Relaxed structures from a DFT study of interstitial H near the interface of pseudomorphic Al0.25Ga0.75As on GaAs(001)

They can include metastable forms and reference structures, such as a clean host or a free molecule. Learned potentials proposed many of the starting structures, and made any amorphous part.

A periodic cell (Al12As96Ga84H, charge +1), relaxed in r2SCAN:
193
Lattice="11.3359 0 0 0 11.3359 0 0 0 34.0223" pbc="T T T"
As 1.407 1.407 0.711
As 7.077 1.41 0.706
As 4.248 4.249 0.706
As 9.916 4.248 0.708
As 1.409 7.077 0.706
As 7.077 7.077 0.709
As 4.248 9.916 0.708
As 9.916 9.917 0.707
Ga 5.664 2.831 2.126
Ga 11.331 2.831 2.128
Ga 2.83 5.665 2.126
Ga 8.498 5.665 2.127
Ga 5.664 8.499 2.127
Ga 11.332 8.499 2.126
Ga 2.83 11.332 2.128
Ga 8.498 11.333 2.126
As 4.248 1.414 3.538
As 9.915 1.414 3.539
As 1.413 4.249 3.538
As 7.081 4.249 3.538
As 4.248 7.082 3.538
As 9.916 7.082 3.538
As 1.413 9.916 3.539
As 7.081 9.917 3.538
Ga 5.667 -0.001 4.953
Ga 11.334 -0.001 4.953
Ga 2.833 2.833 4.952
Ga 8.5 2.833 4.952
Ga 5.667 5.667 4.953
Ga 11.335 5.667 4.953
Ga 2.833 8.501 4.952
Ga 8.501 8.501 4.952
As 1.416 1.417 6.366
As 7.084 1.417 6.366
As 4.25 4.251 6.366
As 9.918 4.251 6.366
As 1.416 7.085 6.366
As 7.084 7.085 6.366
As 4.25 9.919 6.366
As 9.918 9.919 6.366
Ga 2.835 0.002 7.778
Ga 8.503 0.002 7.778
Ga 0.001 2.835 7.778
Ga 5.669 2.836 7.778
Ga 2.835 5.67 7.778
Ga 8.503 5.67 7.778
Ga 0.001 8.503 7.778
Ga 5.669 8.504 7.778
As 4.253 1.419 9.193
As 9.92 1.419 9.194
As 1.419 4.254 9.193
As 7.087 4.253 9.194
As 4.252 7.087 9.194
As 9.921 7.087 9.194
As 1.418 9.921 9.194
As 7.086 9.921 9.194
Ga 0.002 0.003 10.604
Ga 5.671 0.004 10.604
Ga 2.839 2.84 10.603
Ga 8.505 2.838 10.605
Ga 0.003 5.672 10.604
Ga 5.671 5.672 10.604
Ga 2.837 8.506 10.605
Ga 8.505 8.506 10.604
As 1.422 1.423 12.018
As 7.088 1.421 12.022
As 4.255 4.256 12.023
As 9.923 4.256 12.022
As 1.42 7.089 12.022
As 7.089 7.09 12.022
As 4.255 9.924 12.022
As 9.922 9.923 12.023
Ga 2.838 0.009 13.428
Ga 8.505 0.005 13.431
Ga 0.008 2.839 13.428
Ga 5.675 2.841 13.431
Ga 2.84 5.676 13.431
Ga 8.508 5.675 13.43
Ga 0.004 8.506 13.431
Ga 5.674 8.509 13.43
As 4.257 1.425 14.85
As 9.927 1.423 14.846
As 1.423 4.258 14.85
As 1.422 9.928 14.846
As 7.093 4.259 14.851
As 4.258 7.094 14.851
As 9.922 7.092 14.854
As 7.091 9.923 14.854
Ga 5.672 0.007 16.256
Ga 2.845 2.846 16.256
Ga 8.519 2.845 16.253
Ga 0.006 5.673 16.256
Ga 5.681 5.682 16.257
Ga 2.844 8.52 16.253
Ga 8.507 8.507 16.267
Ga 11.334 11.335 16.255
As 1.42 1.421 17.666
As 7.108 1.417 17.665
As 4.264 4.265 17.676
As 9.928 4.262 17.685
As 1.416 7.109 17.665
As 7.091 7.091 17.69
As 4.261 9.929 17.685
As 9.924 9.925 17.689
Ga 2.818 0.002 19.075
Ga 8.503 0.002 19.099
Ga 0.001 2.819 19.075
Ga 5.718 2.855 19.057
Ga 2.854 5.718 19.058
Ga 8.513 5.678 19.1
Ga 0.002 8.505 19.099
Ga 5.677 8.514 19.1
As 4.303 1.399 20.47
As 9.916 1.431 20.523
As 1.399 4.303 20.471
As 7.1 4.258 20.527
As 4.257 7.101 20.527
As 9.925 7.089 20.534
As 1.43 9.917 20.523
As 7.088 9.925 20.534
Ga 3.14 3.14 21.646
Al 5.706 5.707 21.932
Al 11.27 11.271 21.896
Al 5.682 0.003 21.963
Ga 8.504 2.839 21.956
Al 0.002 5.684 21.963
Ga 2.838 8.505 21.956
Ga 8.498 8.499 21.953
H 2.134 2.124 22.813
As 7.094 1.413 23.373
As 4.307 4.307 23.4
As 9.923 4.255 23.373
As 1.413 7.094 23.372
As 7.092 7.093 23.384
As 4.255 9.923 23.374
As 9.904 9.904 23.391
As 1.194 1.193 23.603
Ga 5.685 2.81 24.805
Ga 2.81 5.686 24.804
Ga 8.497 5.664 24.805
Ga 5.663 8.498 24.805
Ga 11.325 8.486 24.812
Ga 8.486 11.326 24.812
Ga 11.246 2.865 24.894
Ga 2.863 11.245 24.895
As 4.246 1.42 26.227
As 1.42 4.247 26.227
As 7.079 4.244 26.222
As 4.244 7.079 26.222
As 9.908 7.075 26.227
As 7.075 9.909 26.227
As 9.87 1.398 26.267
As 1.397 9.869 26.269
Al 5.66 5.66 27.639
Al 11.327 5.662 27.646
Al 5.661 11.328 27.646
Ga 2.827 2.827 27.666
Ga 8.467 2.83 27.683
Ga 2.83 8.467 27.684
Ga 8.493 8.493 27.657
Al 11.324 11.325 27.662
As 1.405 1.406 29.064
As 7.058 1.402 29.077
As 4.249 4.25 29.062
As 9.914 4.248 29.061
As 1.401 7.059 29.078
As 7.071 7.072 29.058
As 4.248 9.914 29.062
As 9.91 9.91 29.068
Ga 5.653 2.828 30.496
Ga 11.327 2.828 30.488
Ga 2.828 5.653 30.496
Ga 8.494 5.663 30.486
Ga 5.662 8.494 30.486
Ga 11.326 8.492 30.492
Ga 2.827 11.327 30.488
Ga 8.492 11.327 30.492
As 4.238 1.41 31.904
As 9.91 1.411 31.899
As 1.41 4.238 31.904
As 7.079 4.244 31.898
As 4.244 7.079 31.898
As 9.908 7.078 31.901
As 1.411 9.911 31.899
As 7.077 9.909 31.901
Ga 2.825 2.826 33.329
Ga 8.496 2.829 33.323
Al 5.663 5.664 33.314
Al 11.33 5.662 33.315
Ga 2.829 8.496 33.323
Ga 8.495 8.496 33.325
Al 5.661 11.33 33.315
Al 11.33 11.331 33.313

A periodic cell (Al12As96Ga84H, charge +1), relaxed in r2SCAN:
193
Lattice="11.3359 0 0 0 11.3359 0 0 0 34.0223" pbc="T T T"
As 1.412 1.419 0.708
As 7.08 1.418 0.707
As 4.251 4.257 0.707
As 9.919 4.258 0.707
As 1.412 7.086 0.707
As 7.08 7.086 0.707
As 4.251 9.926 0.707
As 9.918 9.926 0.708
Ga 2.832 0.004 2.126
Ga 8.499 0.004 2.126
Ga 5.666 2.837 2.126
Ga 11.334 2.838 2.126
Ga 2.832 5.671 2.126
Ga 8.5 5.672 2.126
Ga 5.666 8.506 2.126
Ga 11.334 8.506 2.126
As 4.251 1.419 3.538
As 9.918 1.419 3.538
As 1.416 4.254 3.538
As 7.083 4.254 3.538
As 4.251 7.087 3.538
As 9.919 7.087 3.538
As 1.416 9.922 3.538
As 7.083 9.922 3.538
Ga -0.001 0.002 4.952
Ga 5.668 0.002 4.952
Ga 2.833 2.836 4.951
Ga 8.502 2.836 4.951
Ga 0 5.67 4.952
Ga 5.668 5.67 4.952
Ga 2.834 8.504 4.951
Ga 8.501 8.504 4.951
As 1.418 1.418 6.366
As 7.086 1.417 6.366
As 4.252 4.251 6.366
As 9.92 4.251 6.366
As 1.418 7.085 6.366
As 7.086 7.086 6.366
As 4.253 9.919 6.366
As 9.92 9.919 6.366
Ga 2.836 0 7.777
Ga 8.503 0 7.778
Ga 0.001 2.834 7.778
Ga 5.669 2.834 7.777
Ga 2.835 5.668 7.778
Ga 8.504 5.668 7.777
Ga 0.001 8.501 7.777
Ga 5.669 8.502 7.778
As 4.254 1.416 9.195
As 9.921 1.416 9.195
As 1.419 4.25 9.195
As 7.088 4.25 9.193
As 4.253 7.084 9.195
As 9.922 7.083 9.195
As 1.421 9.916 9.191
As 7.088 9.918 9.195
Ga 5.671 -0.001 10.606
Ga 2.838 2.832 10.605
Ga 8.504 2.833 10.604
Ga 0.002 5.666 10.606
Ga 5.671 5.666 10.603
Ga 2.837 8.501 10.604
Ga 8.505 8.5 10.605
Ga 0.005 11.332 10.6
As 1.421 1.411 12.02
As 7.09 1.416 12.024
As 4.257 4.248 12.023
As 9.922 4.248 12.024
As 1.421 7.083 12.024
As 7.089 7.08 12.023
As 4.255 9.916 12.024
As 9.927 9.916 12.02
Ga 0.003 2.824 13.427
Ga 5.673 2.833 13.434
Ga 2.84 5.665 13.429
Ga 8.504 5.664 13.434
Ga 0.003 8.498 13.432
Ga 5.672 8.498 13.429
Ga 2.84 11.334 13.432
Ga 8.513 11.335 13.427
As 1.424 4.238 14.842
As 7.099 9.913 14.842
As 4.257 1.414 14.854
As 9.922 1.415 14.857
As 7.091 4.246 14.858
As 4.258 7.079 14.851
As 9.923 7.081 14.854
As 1.421 9.916 14.852
Ga 5.695 0.001 16.243
Ga 0 5.643 16.243
Ga 2.842 2.836 16.262
Ga 8.507 2.83 16.272
Ga 5.673 5.664 16.264
Ga 2.839 8.498 16.253
Ga 8.502 8.495 16.262
Ga 0.006 11.332 16.259
As 1.412 1.422 17.684
As 7.088 1.412 17.692
As 4.259 4.247 17.687
As 9.925 4.249 17.692
As 1.428 7.05 17.657
As 7.09 7.078 17.687
As 4.288 9.909 17.657
As 9.915 9.925 17.684
Ga 2.919 0.056 19.028
Ga 11.281 8.418 19.028
Ga 5.673 2.835 19.105
Ga 0.02 2.853 19.109
Ga 2.842 5.657 19.101
Ga 8.502 5.663 19.105
Ga 5.68 8.495 19.101
Ga 8.484 11.317 19.109
As 1.646 9.692 20.301
As 4.254 1.43 20.544
As 9.876 1.461 20.512
As 1.418 4.266 20.538
As 7.08 4.257 20.53
As 4.279 7.058 20.524
As 9.907 7.083 20.544
As 7.071 9.919 20.538
H 0.762 10.577 21.196
Al 5.666 0.006 21.957
Ga 2.836 2.862 21.951
Ga 8.47 2.867 21.976
Al 5.678 5.659 21.961
Al 11.331 5.671 21.957
Ga 2.911 8.426 22.013
Ga 8.475 8.501 21.951
Al 11.049 0.287 22.25
As 7.069 1.422 23.385
As 1.44 1.469 23.431
As 4.249 4.263 23.384
As 9.915 4.268 23.385
As 1.401 7.083 23.387
As 7.074 7.087 23.384
As 4.253 9.936 23.387
As 9.867 9.896 23.431
Ga 8.457 0.016 24.849
Ga 5.658 2.843 24.813
Ga 11.321 2.88 24.848
Ga 2.83 5.674 24.815
Ga 8.494 5.679 24.813
Ga 0.011 8.505 24.835
Ga 5.662 8.507 24.815
Ga 2.832 11.326 24.835
As 4.243 1.428 26.229
As 9.907 1.43 26.233
As 1.419 4.274 26.247
As 7.079 4.258 26.225
As 4.243 7.094 26.227
As 9.909 7.094 26.23
As 1.412 9.925 26.244
As 7.063 9.918 26.247
Al 5.663 5.674 27.643
Al 5.653 0.011 27.656
Al 11.325 0.012 27.652
Ga 2.829 2.84 27.665
Ga 8.491 2.846 27.662
Al 11.326 5.684 27.656
Ga 2.833 8.504 27.666
Ga 8.497 8.508 27.665
As 1.406 1.42 29.065
As 7.074 1.421 29.064
As 4.252 4.263 29.062
As 9.916 4.263 29.064
As 1.408 7.091 29.069
As 7.074 7.085 29.062
As 4.246 9.929 29.069
As 9.917 9.931 29.065
Ga 2.825 0.006 30.49
Ga 8.495 0.008 30.488
Ga 5.662 2.842 30.488
Ga 11.329 2.842 30.488
Ga 2.83 5.673 30.488
Ga 8.495 5.675 30.488
Ga 5.664 8.507 30.488
Ga 11.331 8.512 30.49
As 4.245 1.424 31.899
As 9.913 1.424 31.899
As 1.414 4.255 31.899
As 7.081 4.256 31.9
As 4.246 7.091 31.899
As 9.913 7.092 31.899
As 1.412 9.925 31.903
As 7.082 9.923 31.899
Al 5.664 0.005 33.312
Al 11.331 0.007 33.315
Ga 2.83 2.839 33.323
Ga 8.498 2.839 33.323
Al 5.664 5.673 33.314
Al 11.332 5.674 33.312
Ga 2.83 8.507 33.323
Ga 8.498 8.507 33.323

A periodic cell (Al12As96Ga84H, net moment 1 μB), relaxed in r2SCAN:
193
Lattice="11.3359 0 0 0 11.3359 0 0 0 34.0223" pbc="T T T"
As 1.403 1.404 0.713
As 7.075 1.408 0.704
As 4.245 4.246 0.705
As 9.914 4.247 0.706
As 1.408 7.076 0.704
As 7.075 7.075 0.709
As 4.246 9.914 0.706
As 9.914 9.915 0.706
Ga 5.664 2.831 2.123
Ga 11.329 2.831 2.126
Ga 2.83 5.665 2.123
Ga 8.498 5.664 2.124
Ga 5.663 8.499 2.124
Ga 11.332 8.498 2.123
Ga 2.83 11.33 2.126
Ga 8.498 11.333 2.123
As 4.249 1.414 3.537
As 9.915 1.414 3.539
As 1.413 4.25 3.537
As 7.081 4.249 3.538
As 4.248 7.082 3.538
As 9.917 7.082 3.537
As 1.413 9.915 3.539
As 7.081 9.918 3.537
Ga 0 0.001 4.952
Ga 5.668 0.001 4.952
Ga 2.834 2.835 4.951
Ga 8.502 2.835 4.952
Ga 0.001 5.669 4.952
Ga 5.668 5.669 4.952
Ga 2.834 8.502 4.952
Ga 8.502 8.503 4.951
As 1.418 1.419 6.366
As 7.087 1.419 6.366
As 4.253 4.253 6.366
As 9.92 4.253 6.366
As 1.418 7.087 6.366
As 7.086 7.087 6.366
As 4.252 9.921 6.366
As 9.92 9.921 6.366
Ga 2.839 0.005 7.78
Ga 8.507 0.006 7.78
Ga 0.005 2.84 7.78
Ga 5.674 2.84 7.779
Ga 2.839 5.674 7.779
Ga 8.507 5.673 7.78
Ga 0.005 8.507 7.78
Ga 5.672 8.507 7.78
As 4.259 1.424 9.193
As 9.924 1.423 9.195
As 1.423 4.259 9.193
As 7.091 4.257 9.195
As 4.256 7.092 9.195
As 9.925 7.091 9.194
As 1.423 9.925 9.195
As 7.09 9.926 9.194
Ga 0.009 0.009 10.609
Ga 5.677 0.01 10.609
Ga 2.846 2.846 10.604
Ga 8.511 2.843 10.611
Ga 0.009 5.678 10.609
Ga 5.677 5.677 10.609
Ga 2.842 8.512 10.611
Ga 8.511 8.512 10.607
As 1.431 1.431 12.015
As 7.095 1.427 12.025
As 4.261 4.262 12.024
As 9.93 4.262 12.024
As 1.426 7.095 12.025
As 7.095 7.096 12.021
As 4.261 9.931 12.024
As 9.928 9.928 12.023
Ga 2.848 0.021 13.433
Ga 8.515 0.011 13.439
Ga 0.021 2.848 13.433
Ga 5.681 2.848 13.439
Ga 2.847 5.682 13.439
Ga 8.515 5.683 13.436
Ga 0.01 8.515 13.439
Ga 5.683 8.516 13.436
As 9.944 1.429 14.843
As 1.428 9.944 14.843
As 4.265 1.432 14.855
As 1.432 4.266 14.855
As 7.102 4.266 14.85
As 4.265 7.103 14.85
As 9.929 7.099 14.856
As 7.099 9.929 14.856
Ga 0.013 0.014 16.271
Ga 5.685 0.015 16.267
Ga 2.853 2.853 16.272
Ga 8.535 2.85 16.251
Ga 0.014 5.685 16.267
Ga 5.687 5.688 16.262
Ga 2.85 8.536 16.251
Ga 8.515 8.516 16.278
As 1.431 1.432 17.684
As 7.13 1.427 17.658
As 4.275 4.276 17.679
As 9.938 4.264 17.684
As 1.426 7.131 17.658
As 7.097 7.097 17.692
As 4.263 9.938 17.684
As 9.935 9.935 17.693
Ga 2.849 0.024 19.102
Ga 8.519 0.016 19.11
Ga 0.023 2.849 19.102
Ga 5.731 2.855 19.057
Ga 2.854 5.732 19.057
Ga 8.521 5.679 19.103
Ga 0.015 8.519 19.11
Ga 5.678 8.522 19.103
As 4.332 1.435 20.46
As 9.938 1.434 20.536
As 1.435 4.332 20.46
As 7.107 4.262 20.525
As 4.261 7.108 20.525
As 9.928 7.094 20.53
As 1.434 9.939 20.536
As 7.093 9.929 20.53
Ga 3.018 3.018 21.746
Al 5.678 0.017 21.942
Al 0.017 5.679 21.942
Al 5.687 5.688 21.935
Al 11.255 11.255 21.947
Ga 8.511 2.841 21.958
Ga 2.84 8.512 21.958
Ga 8.473 8.473 21.95
H 2.045 2.046 22.661
As 7.09 1.417 23.371
As 4.297 4.298 23.373
As 9.935 4.258 23.37
As 1.416 7.09 23.371
As 7.074 7.074 23.381
As 4.257 9.936 23.37
As 9.864 9.865 23.38
As 1.075 1.075 23.73
Ga 5.667 2.827 24.786
Ga 2.827 5.667 24.786
Ga 8.497 5.658 24.795
Ga 5.658 8.497 24.795
Ga 11.322 8.486 24.803
Ga 8.486 11.323 24.803
Ga 11.246 2.846 24.892
Ga 2.846 11.247 24.892
As 4.247 1.417 26.221
As 1.416 4.247 26.221
As 7.074 4.239 26.219
As 4.239 7.074 26.219
As 9.908 7.069 26.225
As 7.069 9.908 26.225
As 9.849 1.405 26.277
As 1.404 9.85 26.277
Ga 2.824 2.825 27.648
Al 5.657 5.658 27.628
Al 11.324 5.652 27.642
Ga 8.49 8.491 27.645
Al 5.651 11.325 27.642
Al 11.321 11.321 27.639
Ga 8.444 2.819 27.683
Ga 2.818 8.445 27.683
As 1.401 1.402 29.054
As 7.042 1.395 29.088
As 4.245 4.246 29.058
As 9.903 4.239 29.059
As 1.394 7.043 29.088
As 7.069 7.069 29.055
As 4.239 9.904 29.059
As 9.909 9.909 29.062
Ga 5.641 2.825 30.494
Ga 11.323 2.822 30.476
Ga 2.825 5.642 30.494
Ga 8.491 5.659 30.477
Ga 5.659 8.491 30.477
Ga 11.321 8.489 30.484
Ga 2.822 11.323 30.476
Ga 8.489 11.322 30.484
As 4.229 1.405 31.905
As 9.908 1.407 31.896
As 1.405 4.229 31.905
As 7.074 4.242 31.897
As 4.242 7.075 31.897
As 9.904 7.075 31.901
As 1.406 9.909 31.896
As 7.074 9.905 31.901
Ga 2.819 2.82 33.327
Ga 8.494 2.828 33.315
Al 5.661 5.662 33.311
Al 11.327 5.659 33.309
Ga 2.827 8.495 33.315
Ga 8.492 8.493 33.32
Al 5.659 11.328 33.309
Al 11.328 11.328 33.309

A periodic cell (Al12As96Ga84H, net moment 1 μB), relaxed in r2SCAN:
193
Lattice="11.3359 0 0 0 11.3359 0 0 0 34.0223" pbc="T T T"
As 1.424 1.425 0.714
As 7.089 1.421 0.705
As 4.26 4.26 0.707
As 9.928 4.261 0.707
As 1.42 7.089 0.705
As 7.089 7.089 0.71
As 4.261 9.929 0.707
As 9.928 9.928 0.706
Ga 2.84 0.003 2.127
Ga 8.505 0.003 2.123
Ga 0.003 2.84 2.127
Ga 5.672 2.837 2.123
Ga 2.837 5.672 2.123
Ga 8.506 5.671 2.125
Ga 0.003 8.505 2.123
Ga 5.671 8.506 2.125
As 4.255 1.419 3.539
As 9.921 1.419 3.538
As 1.419 4.255 3.539
As 7.087 4.253 3.538
As 4.253 7.087 3.538
As 9.922 7.087 3.538
As 1.419 9.921 3.538
As 7.087 9.922 3.538
Ga -0.001 -0.001 4.952
Ga 5.668 -0.001 4.953
Ga 2.833 2.834 4.952
Ga 8.501 2.833 4.952
Ga -0.001 5.668 4.953
Ga 5.667 5.667 4.952
Ga 2.833 8.501 4.952
Ga 8.501 8.501 4.951
As 1.415 1.415 6.366
As 7.083 1.415 6.366
As 4.249 4.249 6.366
As 9.917 4.249 6.366
As 1.415 7.083 6.366
As 7.083 7.083 6.366
As 4.249 9.917 6.366
As 9.917 9.917 6.366
Ga 5.663 2.829 7.78
Ga 11.331 2.829 7.78
Ga 2.829 5.663 7.78
Ga 8.497 5.663 7.78
Ga 5.663 8.498 7.78
Ga 11.331 8.496 7.779
Ga 2.829 11.331 7.78
Ga 8.496 11.331 7.779
As 4.245 1.411 9.195
As 9.911 1.411 9.193
As 1.411 4.246 9.195
As 7.079 4.245 9.194
As 4.245 7.079 9.194
As 9.914 7.079 9.195
As 1.411 9.911 9.193
As 7.079 9.914 9.195
Ga 2.825 2.825 10.608
Ga 8.492 2.825 10.608
Ga 5.659 5.659 10.606
Ga 11.327 5.659 10.61
Ga 2.825 8.493 10.608
Ga 8.493 8.493 10.608
Ga 5.659 11.327 10.61
Ga 11.324 11.324 10.603
As 1.403 1.403 12.014
As 7.075 1.408 12.025
As 4.242 4.242 12.022
As 9.909 4.24 12.023
As 1.408 7.075 12.025
As 7.074 7.074 12.02
As 4.24 9.909 12.023
As 9.909 9.909 12.023
Ga 5.655 2.824 13.438
Ga 11.323 2.814 13.432
Ga 2.824 5.655 13.438
Ga 8.487 5.655 13.435
Ga 5.655 8.487 13.435
Ga 11.323 8.489 13.439
Ga 2.814 11.323 13.432
Ga 8.489 11.323 13.439
As 4.226 1.407 14.842
As 1.407 4.226 14.842
As 9.904 7.069 14.849
As 7.069 9.904 14.849
As 9.905 1.404 14.854
As 7.072 4.241 14.854
As 4.24 7.072 14.854
As 1.404 9.905 14.854
Ga 11.32 5.635 16.247
Ga 5.635 11.32 16.247
Ga 2.82 2.82 16.272
Ga 8.486 2.821 16.269
Ga 5.655 5.655 16.273
Ga 2.821 8.486 16.269
Ga 8.484 8.484 16.265
Ga 11.318 11.318 16.268
As 1.399 1.399 17.684
As 7.038 1.405 17.656
As 4.238 4.238 17.69
As 9.909 4.237 17.683
As 1.405 7.038 17.656
As 7.07 7.07 17.69
As 4.237 9.909 17.683
As 9.899 9.899 17.679
Ga 5.65 2.817 19.106
Ga 11.322 2.813 19.101
Ga 2.817 5.65 19.107
Ga 8.491 5.65 19.103
Ga 11.318 8.44 19.056
Ga 5.65 8.491 19.103
Ga 2.813 11.322 19.101
Ga 8.44 11.318 19.057
As 4.23 1.404 20.533
As 9.835 1.407 20.46
As 1.404 4.23 20.533
As 7.077 4.238 20.526
As 4.238 7.077 20.526
As 9.905 7.069 20.525
As 1.407 9.835 20.46
As 7.069 9.905 20.525
Al 11.162 11.163 21.729
Al 5.699 5.7 21.937
Al 11.329 5.659 21.943
Al 5.658 11.329 21.943
Ga 8.485 2.818 21.954
Ga 2.92 2.92 21.952
Ga 2.818 8.485 21.954
Ga 8.489 8.489 21.951
H 0.825 0.824 22.596
As 7.068 1.408 23.372
As 9.916 4.244 23.366
As 4.318 4.318 23.383
As 1.408 7.068 23.372
As 7.091 7.091 23.382
As 4.244 9.916 23.366
As 9.896 9.896 23.372
As 1.782 1.782 23.761
Ga 8.503 0.009 24.788
Ga 5.682 2.847 24.805
Ga 2.847 5.682 24.805
Ga 8.512 5.673 24.795
Ga 0.009 8.503 24.788
Ga 5.672 8.512 24.795
Ga 11.316 2.923 24.887
Ga 2.923 11.317 24.888
As 9.918 1.422 26.224
As 7.103 4.259 26.226
As 4.259 7.103 26.226
As 9.928 7.097 26.219
As 1.421 9.918 26.224
As 7.097 9.928 26.219
As 4.317 1.432 26.279
As 1.432 4.317 26.279
Al 0.009 0.009 27.635
Al 5.679 5.679 27.634
Ga 8.511 8.512 27.639
Al 5.722 0.013 27.674
Ga 2.849 2.849 27.653
Ga 8.515 2.845 27.655
Al 0.013 5.723 27.674
Ga 2.845 8.515 27.655
As 1.423 1.424 29.055
As 7.116 1.431 29.09
As 4.269 4.269 29.064
As 9.936 4.272 29.061
As 1.43 7.116 29.09
As 7.092 7.092 29.055
As 4.272 9.937 29.062
As 9.932 9.933 29.058
Ga 2.845 0.012 30.477
Ga 8.528 0.009 30.494
Ga 0.012 2.846 30.477
Ga 5.679 2.848 30.486
Ga 2.847 5.679 30.486
Ga 8.51 5.679 30.479
Ga 0.009 8.528 30.494
Ga 5.678 8.51 30.479
As 4.259 1.428 31.898
As 9.938 1.43 31.906
As 1.428 4.259 31.898
As 7.096 4.263 31.902
As 4.263 7.096 31.902
As 9.926 7.097 31.898
As 1.43 9.939 31.906
As 7.097 9.926 31.898
Al 0.013 0.013 33.32
Al 5.675 0.006 33.307
Ga 2.841 2.841 33.318
Ga 8.51 2.842 33.318
Al 0.006 5.675 33.307
Al 5.676 5.676 33.314
Ga 2.842 8.511 33.318
Ga 8.508 8.508 33.319
